Hf3ZnP (Cmcm)

This crystal was derived from Zr3SiN (Cmcm; itself a constructed crystal) by replacing N by P, then replacing Si by Zn, then replacing Zr by Hf.

Method
We optimised the atoms and lattice with plane-wave PBEsol in Quantum ESPRESSO, keeping the symmetry. For comparison we relaxed it with the machine-learned potential PET-OMAD-S and GAM (VASP).

Computing times, on virtual CPUs of a shared AMD EPYC server
Method | k-points | One run
PBEsol (Quantum ESPRESSO) | 8×8×3 | 2.7 min on 8 CPUs
GAM (VASP) | 8×8×3 | not given
PET-OMAD-S | n/a | under 1 s on 1 CPU
One run is the wall time to compute the 10-atom cell from scratch, at fixed geometry with those k-points, plus any analysis of its bands, orbitals and charges, which differs between methods.

The formation energy's elemental references include orthorhombic P. GAM is a nonseparable gradient functional of the Minnesota family, made for molecules, including those with transition metals. The density of states is a broadened average over interpolated bands, and can be 20% or more from the value at the Fermi level itself.

Properties
Property | PBEsol | PET-OMAD-S | GAM
Formation energy (eV/atom) | −0.602 | −0.609 | −0.332
Volume per atom (Å³) | 18.55 | 18.68 | 19.09
Bulk modulus (GPa) | n/a | 121 | n/a
Density of states within 0.4 eV of E_F (states/eV per atom) | 0.66 | n/a | 0.62

It has no band gap in PBEsol, and the states at the Fermi level are mainly Hf d. rVV10+SOC in our DFT code has no result, as it relaxes the crystal to another structure. r2SCAN in our DFT code has no result, as it relaxes the crystal to another structure.

Stability
At 0 K, PET-OMAD-S finds no imaginary vibration in a supercell of 40 atoms.

Structure
The crystal is orthorhombic (Cmcm). Its primitive cell in POSCAR format:
Hf3ZnP
1.0
1.9369 -5.1292 0
1.9369 5.1292 0
0 0 9.3383
P Zn Hf
2 2 6
Direct
0 0 0
0 0 0.5
0.234 0.766 0.25
0.766 0.234 0.75
0.9241 0.0759 0.25
0.0759 0.9241 0.75
0.6463 0.3537 0.0642
0.3537 0.6463 0.9358
0.3537 0.6463 0.5642
0.6463 0.3537 0.4358